Relaxed crystal structures

Au (P4132), relaxed in r2SCAN+rVV10:
{"group": "P4_132", "cell": {"a": 7.082}, "sites": [["Au", "8c", 0.0495, 0.0495, 0.0495], ["Au", "12d", 0.125, 0.1933, 0.4433]]}

Au (Cmmm), relaxed in r2SCAN+rVV10:
{"group": "Cmmm", "cell": {"a": 17.065, "b": 24.716, "c": 2.84}, "sites": [["Au", "4g", 0.2374, 0, 0], ["Au", "4g", 0.4143, 0, 0], ["Au", "8q", 0.1527, 0.0778, 0.5], ["Au", "8q", 0.3287, 0.0817, 0.5], ["Au", "4j", 0, 0.4169, 0.5], ["Au", "8p", 0.0801, 0.1602, 0], ["Au", "8p", 0.2466, 0.1646, 0], ["Au", "8p", 0.4157, 0.1668, 0], ["Au", "4j", 0, 0.2465, 0.5], ["Au", "8q", 0.1667, 0.2494, 0.5]]}

Au (P63/mmc), relaxed in r2SCAN+rVV10:
{"group": "P6_3/mmc", "cell": {"a": 14.214, "c": 4.778}, "sites": [["Au", "2d", "2/3", "1/3", 0.25], ["Au", "6h", 0.2647, 0.5294, 0.25], ["Au", "6h", 0.4662, 0.9324, 0.25], ["Au", "6h", 0.8713, 0.7426, 0.25], ["Au", "12j", 0.0641, 0.3212, 0.25], ["Au", "12j", 0.4636, 0.131, 0.25]]}

Au (R-3m), relaxed in r2SCAN+rVV10:
{"group": "R-3m", "cell": {"a": 5.73, "c": 55.801}, "sites": [["Au", "3a", 0, 0, 0], ["Au", "18h", 0.8296, 0.1704, 0.0374], ["Au", "6c", 0, 0, 0.3691], ["Au", "18h", 0.1672, 0.8328, 0.0807], ["Au", "6c", 0, 0, 0.2529], ["Au", "18h", 0.5002, 0.4998, 0.1237], ["Au", "6c", 0, 0, 0.1237], ["Au", "3b", 0, 0, 0.5], ["Au", "9d", 0.5, 0, 0.5]]}

Au (Pmmm), relaxed in r2SCAN+rVV10:
{"group": "Pmmm", "cell": {"a": 11.539, "b": 31.764, "c": 2.866}, "sites": [["Au", "1b", 0.5, 0, 0], ["Au", "4z", 0.3336, 0.0445, 0.5], ["Au", "2m", 0, 0.108, 0], ["Au", "4y", 0.2375, 0.1089, 0], ["Au", "2o", 0.5, 0.1035, 0], ["Au", "4z", 0.125, 0.1744, 0.5], ["Au", "4z", 0.3774, 0.1711, 0.5], ["Au", "2m", 0, 0.2394, 0], ["Au", "4y", 0.2523, 0.2381, 0], ["Au", "2o", 0.5, 0.2376, 0], ["Au", "4z", 0.126, 0.3039, 0.5], ["Au", "4z", 0.3755, 0.3036, 0.5], ["Au", "2m", 0, 0.3691, 0], ["Au", "4y", 0.2504, 0.3693, 0], ["Au", "2o", 0.5, 0.369, 0], ["Au", "4z", 0.125, 0.4346, 0.5], ["Au", "4z", 0.3752, 0.4346, 0.5], ["Au", "1e", 0, 0.5, 0], ["Au", "2k", 0.25, 0.5, 0], ["Au", "1f", 0.5, 0.5, 0]]}

Au (R-3), relaxed in r2SCAN+rVV10:
{"group": "R-3", "cell": {"a": 7.67, "c": 44.732}, "sites": [["Au", "3a", 0, 0, 0], ["Au", "18f", 0.7718, 0.7142, 0.038], ["Au", "18f", 0.5453, 0.9051, 0.0294], ["Au", "6c", 0, 0, 0.3128], ["Au", "18f", 0.1866, 0.2384, 0.0865], ["Au", "18f", 0.4931, 0.0951, 0.0887], ["Au", "6c", 0, 0, 0.4169], ["Au", "18f", 0.1473, 0.4306, 0.1398], ["Au", "18f", 0.8565, 0.5735, 0.1408], ["Au", "6c", 0, 0, 0.1394]]}

Au (P-3m1), relaxed in r2SCAN+rVV10:
{"group": "P-3m1", "cell": {"a": 5.703, "c": 13.883}, "sites": [["Au", "1a", 0, 0, 0], ["Au", "6i", 0.8298, 0.1702, 0.1511], ["Au", "2d", "1/3", "2/3", 0.1445], ["Au", "6i", 0.1672, 0.8328, 0.3265], ["Au", "2d", "2/3", "1/3", 0.3252], ["Au", "1b", 0, 0, 0.5], ["Au", "3f", 0.5, 0, 0.5]]}

Au (P-3), relaxed in r2SCAN+rVV10:
{"group": "P-3", "cell": {"a": 7.624, "c": 19.125}, "sites": [["Au", "6g", 0.7064, 0.5853, -0.0003], ["Au", "2c", 0, 0, 0.1137], ["Au", "6g", 0.1351, 0.4257, 0.1271], ["Au", "6g", 0.8637, 0.5743, 0.1271], ["Au", "2d", "1/3", "2/3", 0.2507], ["Au", "6g", 0.188, 0.2359, 0.2502], ["Au", "6g", 0.477, 0.0955, 0.2515], ["Au", "2d", "2/3", "1/3", 0.376], ["Au", "6g", 0.8098, 0.762, 0.3752], ["Au", "6g", 0.5238, 0.9044, 0.3755], ["Au", "1b", 0, 0, 0.5], ["Au", "6g", 0.1425, 0.4281, 0.4999]]}

Au (P63/mmc), relaxed in r2SCAN+rVV10:
{"group": "P6_3/mmc", "cell": {"a": 5.669, "c": 28.188}, "sites": [["Au", "2a", 0, 0, 0], ["Au", "12k", 0.8304, 0.1696, 0.0752], ["Au", "4f", "1/3", "2/3", 0.0723], ["Au", "12k", 0.167, 0.833, 0.1631], ["Au", "4f", "2/3", "1/3", 0.1619], ["Au", "6h", 0.8328, 0.1672, 0.25], ["Au", "2c", "1/3", "2/3", 0.25]]}
